Relaxed structures: R-3m MoB2(01-12) on Fd-3m Bi2Ru2O7(111)

4 cells of MoB2(01-12) on 2 of Bi2Ru2O7(111), with [01-1-1] along [10-1]; the film is strained by +4.5% and +1.1% in the plane and −1.1% along its normal. The learned potential PET-MAD placed the film on the substrate, for up to three pairs of terminations. DFT then relaxed up to 6 Å on each side of the interface, with the rest of the substrate held and the rest of the film rigid, and the same atoms of each slab alone.

The interface (80 B, 16 Bi, 40 Mo, 56 O and 16 Ru atoms), relaxed in r2SCAN+rVV10:
208
Lattice="7.2593 0 0 0 12.5734 0 0 0 38.4" pbc="T T F"
O 0.074 2.598 7.498
O 1.497 5.06 7.457
O 5.924 5.053 7.479
Bi 3.403 6.183 7.497
O 3.704 8.884 7.498
O 2.295 11.34 7.479
O 5.127 11.346 7.457
Bi 7.033 12.47 7.497
O 5.162 1.256 7.923
Ru 1.819 3.17 7.925
Ru 5.566 3.223 7.864
O 3.666 3.843 7.91
Ru 0.018 6.275 7.924
O 1.533 7.542 7.923
Ru 1.937 9.509 7.864
Ru 5.448 9.456 7.925
O 0.037 10.13 7.91
Ru 3.648 12.562 7.924
O 2.302 1.332 8.38
O 5.932 7.618 8.38
O 3.614 6.281 9.577
O 7.244 12.568 9.577
O 1.534 3.338 9.817
O 5.769 3.326 9.77
O 0.022 5.948 9.817
O 2.139 9.613 9.77
O 5.164 9.624 9.817
O 3.652 12.235 9.817
Bi 1.84 1.062 10.641
Bi 5.469 7.348 10.641
Ru 0.012 4.2 10.749
Ru 3.642 10.487 10.749
Bi 5.561 1.068 10.902
Bi 3.681 4.293 10.915
Bi 1.932 7.355 10.902
Bi 0.052 10.58 10.915
O 3.661 2.12 11.396
O 0.032 8.407 11.396
O 7.226 2.484 11.786
O 5.768 5.014 11.79
O 1.513 5.06 11.792
O 3.596 8.771 11.786
O 2.138 11.301 11.79
O 5.143 11.346 11.792
O 5.758 0.877 13.23
O 3.626 4.609 13.217
O 2.195 7.135 13.205
O 0.042 10.812 13.221
O 5.119 7.11 13.348
O 1.327 0.798 13.403
Ru 0.019 2.123 13.743
Ru 5.447 5.241 13.736
Ru 1.827 5.281 13.747
Ru 3.664 8.349 13.719
Ru 5.488 11.495 13.711
Ru 1.841 11.579 13.717
Bi 3.87 2.088 13.811
Bi 7.096 8.46 13.798
O 5.156 9.608 14.016
O 5.72 3.293 14.13
O 0.005 5.865 14.239
O 2.171 9.654 14.197
O 3.679 12.209 14.214
O 1.427 3.394 14.257
O 3.504 7.858 15.568
O 1.551 11.722 15.647
O 5.968 11.832 15.583
O 2.222 5.376 15.699
O 5.061 5.407 15.741
O 7.251 1.868 15.874
O 4.003 1.853 16.036
O 0.003 8.607 16.111
Bi 1.884 3.178 16.425
Bi 1.948 9.574 16.432
Bi 6.965 6.214 16.582
Bi 4.011 12.35 16.57
Ru 3.582 6.362 16.708
Ru 0.134 12.558 16.726
Bi 5.678 2.769 17.317
O 0.357 4.262 17.555
O 5.208 7.199 17.628
O 5.725 0.675 17.726
O 1.734 0.871 17.708
Bi 5.697 9.29 17.711
O 0.415 10.787 17.689
O 2.221 7.233 17.874
O 3.196 4.469 18.448
O 3.175 10.673 18.582
Mo 1.233 1.143 19.496
Mo 1.2 4.367 19.48
Mo 1.306 7.452 19.497
Mo 1.217 10.684 19.553
B 3.39 4.41 19.844
B 6.815 9.046 19.842
B 6.851 2.771 19.884
B 6.867 5.925 19.903
B 3.384 10.646 19.972
B 6.856 12.202 19.99
B 3.303 1.215 20.4
B 3.329 7.503 20.434
B 6.431 4.358 20.506
B 6.497 1.207 20.578
B 2.577 2.828 20.602
B 6.505 7.476 20.58
B 6.454 10.645 20.581
B 2.598 5.889 20.65
B 2.578 9.104 20.669
B 2.577 12.188 20.68
Mo 4.822 2.758 21.161
Mo 4.839 5.946 21.183
Mo 4.815 9.044 21.199
Mo 4.83 12.238 21.198
Mo 0.604 2.81 21.938
Mo 0.614 5.919 21.946
Mo 0.605 9.075 21.932
Mo 0.605 12.206 22.003
B 6.137 4.356 22.333
B 6.154 1.223 22.359
B 6.169 7.497 22.358
B 6.129 10.639 22.357
B 2.772 2.787 22.463
B 2.78 5.925 22.483
B 2.763 9.067 22.493
B 2.771 12.223 22.51
B 1.949 1.226 23.124
B 1.957 4.357 23.115
B 1.949 7.497 23.125
B 1.95 10.642 23.129
B 5.883 2.789 23.185
B 5.885 5.925 23.19
B 5.886 9.068 23.195
B 5.871 12.22 23.199
Mo 4.134 1.221 23.648
Mo 4.147 4.352 23.633
Mo 4.142 10.634 23.643
Mo 4.136 7.497 23.651
Mo 7.211 1.218 24.417
Mo 7.211 4.362 24.417
Mo 7.211 7.505 24.417
Mo 7.211 10.648 24.417
B 2.126 1.2 24.947
B 5.47 2.783 24.877
B 2.126 4.344 24.947
B 5.47 5.926 24.877
B 2.126 7.487 24.947
B 5.47 9.069 24.877
B 2.126 10.63 24.947
B 5.47 12.213 24.877
B 1.301 2.788 25.623
B 1.301 5.932 25.623
B 1.301 9.075 25.623
B 1.301 12.218 25.623
B 5.212 1.212 25.695
B 5.212 4.355 25.695
B 5.212 7.498 25.695
B 5.212 10.642 25.695
Mo 3.474 2.776 26.156
Mo 3.474 5.92 26.156
Mo 3.474 9.063 26.156
Mo 3.474 12.206 26.156
Mo 6.55 2.784 26.933
Mo 6.55 5.928 26.933
Mo 6.55 9.071 26.933
Mo 6.55 12.214 26.933
B 4.801 1.209 27.387
B 1.481 2.78 27.443
B 4.801 4.352 27.387
B 1.481 5.924 27.443
B 4.801 7.495 27.387
B 1.481 9.067 27.443
B 4.801 10.639 27.387
B 1.481 12.21 27.443
B 0.661 1.208 28.085
B 0.661 4.352 28.085
B 0.661 7.495 28.085
B 0.661 10.639 28.085
B 4.546 2.781 28.228
B 4.546 5.924 28.228
B 4.546 9.068 28.228
B 4.546 12.211 28.228
Mo 2.829 1.209 28.629
Mo 2.829 4.353 28.629
Mo 2.829 7.496 28.629
Mo 2.829 10.639 28.629
Mo 5.881 1.211 29.382
Mo 5.881 4.354 29.382
Mo 5.881 7.498 29.382
Mo 5.881 10.641 29.382
B 0.845 1.208 30.011
B 0.845 4.351 30.011
B 0.845 7.495 30.011
B 0.845 10.638 30.011
B 4.277 2.782 30.064
B 4.277 5.925 30.064
B 4.277 9.068 30.064
B 4.277 12.212 30.064
B 0.128 2.778 30.247
B 0.128 5.921 30.247
B 0.128 9.065 30.247
B 0.128 12.208 30.247
B 3.872 1.21 30.706
B 3.872 4.353 30.706
B 3.872 7.497 30.706
B 3.872 10.64 30.706
Mo 2.273 2.779 30.964
Mo 2.273 5.923 30.964
Mo 2.273 9.066 30.964
Mo 2.273 12.21 30.964

The strained slab of R-3m MoB2(01-12) alone (80 B and 40 Mo atoms), relaxed in r2SCAN+rVV10:
120
Lattice="7.2593 0 0 0 12.5734 0 0 0 25.6" pbc="T T F"
Mo 1.291 1.246 7.194
Mo 1.291 4.39 7.194
Mo 1.291 7.533 7.194
Mo 1.291 10.676 7.194
B 6.879 2.818 7.341
B 6.879 5.961 7.341
B 6.879 9.104 7.341
B 6.879 12.248 7.341
B 3.437 1.246 7.853
B 6.477 1.246 7.941
B 3.437 4.389 7.853
B 6.477 4.389 7.941
B 3.437 7.533 7.853
B 6.477 7.533 7.941
B 3.437 10.676 7.853
B 6.477 10.676 7.941
B 2.718 2.818 8.057
B 2.718 5.961 8.057
B 2.718 9.104 8.057
B 2.718 12.248 8.057
Mo 4.919 2.817 8.701
Mo 4.919 5.96 8.701
Mo 4.919 9.104 8.701
Mo 4.919 12.247 8.701
Mo 0.725 2.818 9.46
Mo 0.725 5.961 9.46
Mo 0.725 9.105 9.46
Mo 0.725 12.248 9.46
B 6.252 1.247 9.848
B 6.252 4.39 9.848
B 6.252 7.533 9.848
B 6.252 10.677 9.848
B 2.868 2.817 10.021
B 2.868 5.96 10.021
B 2.868 9.103 10.021
B 2.868 12.247 10.021
B 2.048 1.246 10.637
B 2.048 4.389 10.637
B 2.048 7.533 10.637
B 2.048 10.676 10.637
B 6.001 2.819 10.693
B 6.001 5.962 10.693
B 6.001 9.105 10.693
B 6.001 12.249 10.693
Mo 4.239 1.244 11.154
Mo 4.239 4.387 11.154
Mo 4.239 7.53 11.154
Mo 4.239 10.674 11.154
Mo 0.05 1.252 11.929
Mo 0.05 4.395 11.929
Mo 0.05 7.539 11.929
Mo 0.05 10.682 11.929
B 5.568 2.816 12.389
B 5.568 5.96 12.389
B 5.568 9.103 12.389
B 5.568 12.246 12.389
B 2.224 1.234 12.459
B 2.224 4.377 12.459
B 2.224 7.521 12.459
B 2.224 10.664 12.459
B 1.399 2.822 13.135
B 1.399 5.965 13.135
B 1.399 9.109 13.135
B 1.399 12.252 13.135
B 5.31 1.245 13.207
B 5.31 4.389 13.207
B 5.31 7.532 13.207
B 5.31 10.675 13.207
Mo 3.572 2.81 13.669
Mo 3.572 5.953 13.669
Mo 3.572 9.097 13.669
Mo 3.572 12.24 13.669
Mo 6.648 2.818 14.446
Mo 6.648 5.961 14.446
Mo 6.648 9.104 14.446
Mo 6.648 12.248 14.446
B 4.899 1.242 14.9
B 4.899 4.386 14.9
B 4.899 7.529 14.9
B 4.899 10.672 14.9
B 1.579 2.814 14.955
B 1.579 5.957 14.955
B 1.579 9.101 14.955
B 1.579 12.244 14.955
B 0.759 1.242 15.597
B 0.759 4.386 15.597
B 0.759 7.529 15.597
B 0.759 10.672 15.597
B 4.644 2.815 15.74
B 4.644 5.958 15.74
B 4.644 9.101 15.74
B 4.644 12.245 15.74
Mo 2.927 1.243 16.141
Mo 2.927 4.386 16.141
Mo 2.927 7.53 16.141
Mo 2.927 10.673 16.141
Mo 5.979 1.245 16.894
Mo 5.979 4.388 16.894
Mo 5.979 7.532 16.894
Mo 5.979 10.675 16.894
B 0.943 1.242 17.523
B 0.943 4.385 17.523
B 0.943 7.529 17.523
B 0.943 10.672 17.523
B 4.375 2.815 17.576
B 4.375 5.959 17.576
B 4.375 9.102 17.576
B 4.375 12.245 17.576
B 0.226 2.812 17.759
B 0.226 5.955 17.759
B 0.226 9.098 17.759
B 0.226 12.242 17.759
B 3.97 1.244 18.218
B 3.97 4.387 18.218
B 3.97 7.53 18.218
B 3.97 10.674 18.218
Mo 2.37 2.813 18.476
Mo 2.37 5.957 18.476
Mo 2.37 9.1 18.476
Mo 2.37 12.243 18.476

The interface (80 B, 16 Bi, 40 Mo, 56 O and 16 Ru atoms), relaxed in r2SCAN+rVV10:
208
Lattice="7.2593 0 0 0 12.5734 0 0 0 38.4" pbc="T T F"
O 5.034 1.269 7.506
O 1.404 7.555 7.506
O 2.199 1.258 7.579
O 0.179 4.093 7.64
O 5.829 7.545 7.579
O 3.808 10.38 7.64
O 3.65 3.831 7.731
O 0.021 10.117 7.731
Bi 0.355 2.033 8.366
Bi 3.985 8.319 8.366
Ru 3.763 1.996 8.484
Ru 0.134 8.282 8.484
Bi 1.903 5.022 8.6
Bi 5.51 4.957 8.61
Bi 1.88 11.244 8.61
Bi 5.532 11.309 8.6
O 3.79 6.219 9.312
O 0.16 12.506 9.312
O 2.077 2.939 9.58
O 5.077 2.94 9.636
O 1.447 9.226 9.636
O 5.707 9.225 9.58
O 3.639 0.505 9.681
O 0.009 6.792 9.681
O 5.825 5.004 11.021
O 2.195 11.291 11.021
O 7.257 2.451 11.144
O 1.457 5.019 11.053
O 3.627 8.737 11.144
O 5.086 11.305 11.053
Ru 3.637 0 11.519
Bi 0.029 0.156 11.475
Ru 0.007 6.287 11.519
Bi 3.659 6.443 11.475
Ru 5.424 3.129 11.555
Ru 1.812 3.15 11.566
Ru 1.794 9.416 11.555
Ru 5.442 9.437 11.566
O 2.121 1.221 12.021
O 5.122 1.224 12.045
O 3.622 3.689 11.985
O 1.493 7.511 12.045
O 5.75 7.507 12.021
O 7.252 9.975 11.985
O 1.443 3.318 13.496
O 5.76 3.326 13.504
O 0.029 5.847 13.473
O 2.177 9.569 13.489
O 5.103 9.71 13.458
O 3.62 12.186 13.454
O 0.004 0.017 13.789
O 3.653 6.28 13.819
Bi 5.379 1.042 14.383
Bi 1.799 1.111 14.44
Bi 1.826 7.392 14.395
Ru 7.231 4.16 14.542
Ru 3.648 10.471 14.496
Bi 7.153 10.486 14.515
Bi 3.623 4.188 14.575
Bi 5.485 7.255 14.608
O 3.657 2.068 15.441
O 0.038 8.381 15.444
O 2.124 11.383 15.422
O 0 2.428 15.512
O 5.697 5.069 15.456
O 3.654 8.745 15.479
O 5.204 11.389 15.459
O 1.411 5.006 15.616
O 3.541 4.531 16.932
O 5.061 7.058 16.878
O 0.071 10.826 16.897
O 1.506 0.88 17.03
O 2.261 7.129 17.103
O 5.759 0.842 17.333
Ru 1.885 11.521 17.279
Ru 3.746 8.368 17.429
Ru 0.026 2.096 17.494
Ru 5.322 5.208 17.484
Ru 1.818 5.287 17.484
Bi 0.467 8.541 17.544
Ru 5.446 11.453 17.507
Bi 3.514 1.913 17.606
O 5.68 3.267 17.571
O 5.342 9.507 17.571
O 3.635 12.232 17.579
O 2.389 9.721 17.7
O 7.214 5.988 17.886
O 1.384 3.478 18.343
Mo 6.13 0.495 19.376
Mo 6.074 3.46 19.449
Mo 6.122 6.633 19.476
Mo 6.035 9.721 19.471
B 4.368 5.127 19.619
B 4.482 11.385 19.729
B 1.111 3.532 19.786
B 4.35 8.2 19.772
B 4.487 1.957 19.912
B 0.981 0.394 20.135
B 0.903 9.814 20.218
B 0.965 6.648 20.318
B 4.157 0.354 20.499
B 0.318 1.997 20.492
B 4.092 3.56 20.477
B 0.236 5.048 20.542
B 4.068 6.658 20.468
B 4.063 9.824 20.467
B 0.22 11.398 20.473
B 0.222 8.236 20.559
Mo 2.456 5.135 21.047
Mo 2.461 11.393 21.047
Mo 2.484 1.939 21.127
Mo 2.437 8.245 21.117
Mo 5.498 5.113 21.8
Mo 5.479 8.228 21.848
Mo 5.506 11.397 21.848
Mo 5.525 1.953 21.897
B 3.793 0.373 22.265
B 3.781 3.547 22.258
B 3.786 6.663 22.259
B 3.78 9.821 22.255
B 0.429 1.965 22.382
B 0.394 5.088 22.375
B 0.381 8.236 22.43
B 0.395 11.386 22.389
B 6.852 0.394 23.017
B 6.85 3.529 23.02
B 6.833 6.664 23.029
B 6.836 9.816 23.028
B 3.521 1.958 23.105
B 3.526 5.105 23.09
B 3.503 8.243 23.098
B 3.52 11.385 23.09
Mo 1.775 0.361 23.547
Mo 1.775 3.54 23.536
Mo 1.762 9.829 23.543
Mo 1.758 6.659 23.552
Mo 4.844 0.387 24.318
Mo 4.844 3.531 24.318
Mo 4.844 6.674 24.318
Mo 4.844 9.817 24.318
B 7.018 0.369 24.849
B 3.103 1.952 24.779
B 7.018 3.513 24.849
B 3.103 5.095 24.779
B 7.018 6.656 24.849
B 3.103 8.239 24.779
B 7.018 9.8 24.849
B 3.103 11.382 24.779
B 6.193 1.958 25.525
B 6.193 5.101 25.525
B 6.193 8.244 25.525
B 6.193 11.388 25.525
B 2.844 0.381 25.597
B 2.844 3.524 25.597
B 2.844 6.668 25.597
B 2.844 9.811 25.597
Mo 1.107 1.946 26.058
Mo 1.107 5.089 26.058
Mo 1.107 8.232 26.058
Mo 1.107 11.376 26.058
Mo 4.182 1.953 26.835
Mo 4.182 5.097 26.835
Mo 4.182 8.24 26.835
Mo 4.182 11.383 26.835
B 2.433 0.378 27.289
B 6.373 1.95 27.345
B 2.433 3.521 27.289
B 6.373 5.093 27.345
B 2.433 6.665 27.289
B 6.373 8.236 27.345
B 2.433 9.808 27.289
B 6.373 11.38 27.345
B 5.553 0.378 27.987
B 5.553 3.521 27.987
B 5.553 6.665 27.987
B 5.553 9.808 27.987
B 2.178 1.95 28.13
B 2.178 5.094 28.13
B 2.178 8.237 28.13
B 2.178 11.38 28.13
Mo 0.462 0.378 28.531
Mo 0.462 3.522 28.531
Mo 0.462 6.665 28.531
Mo 0.462 9.809 28.531
Mo 3.513 0.38 29.283
Mo 3.513 3.524 29.283
Mo 3.513 6.667 29.283
Mo 3.513 9.81 29.283
B 5.737 0.377 29.912
B 5.737 3.521 29.912
B 5.737 6.664 29.912
B 5.737 9.807 29.912
B 1.909 1.951 29.966
B 1.909 5.094 29.966
B 1.909 8.238 29.966
B 1.909 11.381 29.966
B 5.02 1.947 30.149
B 5.02 5.09 30.149
B 5.02 8.234 30.149
B 5.02 11.377 30.149
B 1.505 0.379 30.607
B 1.505 3.523 30.607
B 1.505 6.666 30.607
B 1.505 9.809 30.607
Mo 7.164 1.949 30.866
Mo 7.164 5.092 30.866
Mo 7.164 8.235 30.866
Mo 7.164 11.379 30.866
